Relaxed point defects in ZrHo2Os2Si3 (Cmcm)

Each is one defect in a periodic cell, named by the atoms that it adds and removes. Nearby atoms may have rearranged, and its site needn't be the most stable one. Unless it was free, the lattice is the bulk crystal's, which may come from another functional.

One Ho vacancy (Ho19Os20Si30Zr10), relaxed in r2SCAN:
79
Lattice="0 -10.6056 0 -10.3415 5.3028 0 0 0 -13.2778" pbc="T T T"
Si 0 -9.388 -12.793
Si -2.03 -4.078 -12.75
Si -8.311 1.224 -12.75
Si -6.222 -4.029 -12.726
Si -4.12 1.274 -12.726
Os -4.114 -3.056 -12.162
Os 0 -2.994 -12.159
Os -6.227 2.247 -12.162
Os -2.043 -8.336 -12.144
Os -8.299 -3.033 -12.144
Ho -8.269 -6.054 -11.716
Ho -4.19 -6.061 -11.728
Ho -6.151 -0.758 -11.728
Ho -2.072 -0.751 -11.716
Zr 0 -8.835 -10.057
Si -2.076 -7.058 -9.992
Zr -2.061 -3.691 -9.979
Si 0 -1.886 -9.953
Si -8.266 -1.756 -9.992
Zr -8.281 1.611 -9.979
Si -6.224 -7.16 -9.943
Zr -6.233 -3.621 -9.928
Si -4.118 -1.857 -9.943
Zr -4.109 1.682 -9.928
Ho -8.295 -6.058 -8.19
Ho -4.122 -6.053 -8.196
Ho 0 -6.063 -8.2
Ho -2.047 -0.755 -8.19
Ho -6.219 -0.75 -8.196
Os -2.091 -8.328 -7.759
Os -8.25 -3.025 -7.759
Os 0 -3.053 -7.747
Os -4.143 -3.037 -7.741
Os -6.199 2.266 -7.741
Si 0 -9.331 -7.224
Si -6.202 -4.074 -7.153
Si -2.072 -4.069 -7.17
Si -8.269 1.234 -7.17
Si -4.14 1.228 -7.153
Si -6.211 -6.531 -6.115
Si -2.071 -6.548 -6.089
Si -8.27 -1.246 -6.089
Si -4.131 -1.229 -6.115
Si 0 -1.248 -6.102
Os -4.15 -7.568 -5.526
Os 0 -7.569 -5.528
Os -6.192 -2.265 -5.526
Os -2.07 -2.267 -5.52
Os -8.271 3.036 -5.52
Ho -4.128 -4.557 -5.083
Ho 0 -4.554 -5.083
Ho -8.291 -4.536 -5.102
Ho -6.213 0.745 -5.083
Ho -2.051 0.767 -5.102
Si 0 -8.771 -3.318
Zr -6.209 -6.976 -3.324
Zr -2.068 -6.967 -3.268
Si -6.209 -3.48 -3.321
Si -2.064 -3.49 -3.306
Zr -8.274 -1.664 -3.268
Zr -4.133 -1.673 -3.324
Zr 0 -1.676 -3.296
Si -8.278 1.812 -3.306
Si -4.133 1.823 -3.321
Ho -8.257 -4.562 -1.549
Ho 0 -4.567 -1.475
Ho -4.135 -4.545 -1.525
Ho -2.085 0.74 -1.549
Ho -6.206 0.758 -1.525
Os 0 -7.584 -1.125
Os -4.113 -7.548 -1.12
Os -2.068 -2.253 -1.114
Os -6.228 -2.246 -1.12
Os -8.273 3.05 -1.114
Si -6.201 -6.551 -0.534
Si -4.141 -1.249 -0.534
Si 0 -1.226 -0.506
Si -2.019 -6.514 -0.444
Si -8.322 -1.211 -0.444

One Zr vacancy (Ho20Os20Si30Zr9), relaxed in r2SCAN:
79
Lattice="0 -10.6056 0 -10.3415 5.3028 0 0 0 -13.2778" pbc="T T T"
Si -6.175 -4.103 -12.77
Si -4.167 1.2 -12.77
Si -2.051 -4.083 -12.74
Si -8.291 1.22 -12.74
Si 0 -9.261 -12.604
Os -2.127 -8.336 -12.244
Os 0 -3.067 -12.172
Os -8.215 -3.033 -12.244
Os -4.117 -3.044 -12.13
Os -6.225 2.259 -12.13
Ho 0 -6.189 -11.675
Ho -4.058 -6.113 -11.712
Ho -8.337 -6.003 -11.694
Ho -6.284 -0.81 -11.712
Ho -2.004 -0.7 -11.694
Si -1.954 -7.638 -9.958
Si -6.185 -6.946 -9.958
Zr -5.956 -3.716 -9.958
Zr -2.235 -3.562 -9.958
Si -8.387 -2.336 -9.958
Si 0 -1.989 -9.958
Si -4.156 -1.644 -9.958
Zr -4.386 1.587 -9.958
Zr -8.106 1.741 -9.958
Ho 0 -6.189 -8.242
Ho -4.058 -6.113 -8.205
Ho -8.337 -6.003 -8.223
Ho -6.284 -0.81 -8.205
Ho -2.004 -0.7 -8.223
Os -4.117 -3.044 -7.787
Os -6.225 2.259 -7.787
Os -2.127 -8.336 -7.673
Os 0 -3.067 -7.744
Os -8.215 -3.033 -7.673
Si 0 -9.261 -7.313
Si -2.051 -4.083 -7.177
Si -8.291 1.22 -7.177
Si -6.175 -4.103 -7.146
Si -4.167 1.2 -7.146
Si -6.204 -6.536 -6.131
Si -2.065 -6.531 -6.085
Si 0 -1.273 -6.12
Si -8.276 -1.228 -6.085
Si -4.137 -1.233 -6.131
Os -4.143 -7.577 -5.508
Os 0 -7.572 -5.522
Os -6.198 -2.274 -5.508
Os -2.073 -2.272 -5.54
Os -8.269 3.03 -5.54
Ho -8.298 -4.565 -5.096
Ho -4.117 -4.556 -5.098
Ho 0 -4.557 -5.091
Ho -6.224 0.746 -5.098
Ho -2.044 0.737 -5.096
Si 0 -8.758 -3.319
Zr -6.18 -6.968 -3.319
Zr -2.118 -6.991 -3.319
Si -6.194 -3.532 -3.319
Si -2.072 -3.459 -3.319
Zr -8.223 -1.688 -3.319
Zr -4.162 -1.665 -3.319
Zr 0 -1.658 -3.319
Si -8.27 1.844 -3.319
Si -4.148 1.771 -3.319
Ho -8.298 -4.565 -1.543
Ho -4.117 -4.556 -1.541
Ho 0 -4.557 -1.548
Ho -6.224 0.746 -1.541
Ho -2.044 0.737 -1.543
Os -4.143 -7.577 -1.131
Os 0 -7.572 -1.117
Os -6.198 -2.274 -1.131
Os -2.073 -2.272 -1.099
Os -8.269 3.03 -1.099
Si -2.065 -6.531 -0.554
Si -8.276 -1.228 -0.554
Si -6.204 -6.536 -0.508
Si 0 -1.273 -0.519
Si -4.137 -1.233 -0.508

One Os vacancy (Ho20Os19Si30Zr10), relaxed in r2SCAN:
79
Lattice="0 -10.6056 0 -10.3415 5.3028 0 0 0 -13.2778" pbc="T T T"
Si 0 -9.356 -12.741
Si -6.207 -4.059 -12.748
Si -2.07 -4.065 -12.736
Si -8.272 1.238 -12.736
Si -4.134 1.244 -12.748
Os -2.07 -8.33 -12.176
Os -8.272 -3.028 -12.176
Os -4.138 -3.031 -12.167
Os 0 -3.036 -12.161
Os -6.203 2.271 -12.167
Ho -8.269 -6.056 -11.729
Ho 0 -6.06 -11.713
Ho -4.147 -6.05 -11.732
Ho -2.073 -0.753 -11.729
Ho -6.194 -0.747 -11.732
Si -6.201 -7.127 -9.957
Si -2.076 -7.133 -9.969
Zr -6.205 -3.644 -9.963
Si -8.265 -1.831 -9.969
Si -4.141 -1.824 -9.957
Si 0 -1.824 -9.962
Zr -4.137 1.659 -9.963
Zr 0 -8.964 -9.94
Zr -2.065 -3.641 -9.943
Zr -8.277 1.662 -9.943
Ho -8.288 -6.069 -8.177
Ho -4.109 -6.085 -8.168
Ho -6.233 -0.783 -8.168
Ho -2.053 -0.766 -8.177
Ho 0 -6.119 -8.125
Os -2.1 -8.363 -7.785
Os -8.241 -3.06 -7.785
Os -4.133 -3.037 -7.757
Os -6.208 2.266 -7.757
Os 0 -3.039 -7.748
Si 0 -9.282 -7.193
Si -6.181 -4.099 -7.176
Si -2.058 -4.084 -7.175
Si -8.284 1.219 -7.175
Si -4.16 1.204 -7.176
Si -6.195 -6.551 -6.11
Si -1.998 -6.59 -6.064
Si -8.343 -1.288 -6.064
Si -4.146 -1.248 -6.11
Si 0 -1.233 -6.083
Os -4.1 -7.599 -5.528
Os -6.241 -2.296 -5.528
Os -2.073 -2.273 -5.529
Os -8.268 3.029 -5.529
Ho -4.11 -4.558 -5.106
Ho 0 -4.584 -5.074
Ho -8.327 -4.507 -5.101
Ho -6.232 0.745 -5.106
Ho -2.014 0.796 -5.101
Si 0 -8.744 -3.258
Zr -6.187 -6.96 -3.341
Zr -2.178 -6.95 -3.258
Si -6.18 -3.539 -3.334
Si -2.064 -3.472 -3.318
Zr -4.154 -1.657 -3.341
Zr 0 -1.658 -3.307
Zr -8.163 -1.648 -3.258
Si -8.278 1.831 -3.318
Si -4.162 1.764 -3.334
Ho 0 -4.556 -1.553
Ho -8.274 -4.554 -1.55
Ho -4.129 -4.536 -1.539
Ho -2.067 0.749 -1.55
Ho -6.212 0.767 -1.539
Os -4.118 -7.556 -1.127
Os 0 -7.535 -1.099
Os -6.223 -2.253 -1.127
Os -2.065 -2.268 -1.107
Os -8.276 3.034 -1.107
Si -6.201 -6.545 -0.549
Si -2.065 -6.509 -0.496
Si -8.277 -1.206 -0.496
Si -4.14 -1.242 -0.549
Si 0 -1.236 -0.529

One Si vacancy (Ho20Os20Si29Zr10), relaxed in r2SCAN:
79
Lattice="0 -10.6056 0 -10.3415 5.3028 0 0 0 -13.2778" pbc="T T T"
Si -6.197 -4.089 -12.765
Si -4.144 1.214 -12.765
Si -2.072 -4.079 -12.723
Si -8.269 1.224 -12.723
Os -4.143 -3.042 -12.168
Os 0 -3.041 -12.162
Os -6.198 2.261 -12.168
Os -2.125 -8.381 -11.998
Os -8.216 -3.078 -11.998
Ho 0 -6.06 -11.757
Ho -8.286 -6.082 -11.741
Ho -4.105 -6.081 -11.73
Ho -6.237 -0.778 -11.73
Ho -2.056 -0.78 -11.741
Zr 0 -8.95 -10.213
Si -6.197 -7.157 -9.959
Zr -6.282 -3.62 -9.994
Si -4.144 -1.854 -9.959
Si 0 -1.852 -9.963
Zr -4.059 1.683 -9.994
Si -2.043 -7.083 -9.885
Zr -2.076 -3.649 -9.929
Si -8.299 -1.781 -9.885
Zr -8.265 1.654 -9.929
Ho -4.158 -6.055 -8.175
Ho 0 -6.066 -8.16
Ho -8.271 -6.035 -8.222
Ho -6.184 -0.753 -8.175
Ho -2.071 -0.732 -8.222
Os 0 -3.052 -7.759
Os -2.097 -8.313 -7.726
Os -8.244 -3.01 -7.726
Os -4.11 -3.038 -7.747
Os -6.231 2.265 -7.747
Si 0 -9.322 -7.283
Si -6.189 -4.05 -7.185
Si -4.152 1.253 -7.185
Si -2.062 -4.076 -7.141
Si -8.28 1.227 -7.141
Si 0 -1.227 -6.153
Si -6.208 -6.541 -6.109
Si -2.072 -6.539 -6.081
Si -8.269 -1.236 -6.081
Si -4.133 -1.238 -6.109
Os 0 -7.587 -5.574
Os -4.147 -7.572 -5.517
Os -6.195 -2.269 -5.517
Os -2.058 -2.249 -5.539
Os -8.283 3.054 -5.539
Ho 0 -4.554 -5.067
Ho -8.268 -4.546 -5.119
Ho -4.146 -4.547 -5.082
Ho -6.196 0.756 -5.082
Ho -2.073 0.757 -5.119
Si 0 -8.813 -3.411
Zr 0 -1.613 -3.355
Zr -6.174 -6.954 -3.311
Zr -2.039 -6.973 -3.293
Si -6.229 -3.505 -3.309
Si -2.074 -3.439 -3.336
Zr -8.303 -1.67 -3.293
Zr -4.168 -1.651 -3.311
Si -4.112 1.798 -3.309
Si -8.268 1.863 -3.336
Ho 0 -4.512 -1.556
Ho -4.124 -4.55 -1.541
Ho -6.218 0.753 -1.541
Os 0 -7.368 -1.392
Ho -8.41 -4.47 -1.432
Ho -1.932 0.833 -1.432
Os -4.141 -7.57 -1.123
Os -6.2 -2.267 -1.123
Os -2.105 -2.315 -1.114
Os -8.237 2.988 -1.114
Si 0 -1.317 -0.612
Si -2.056 -6.633 -0.46
Si -6.212 -6.529 -0.521
Si -8.286 -1.33 -0.46
Si -4.129 -1.226 -0.521
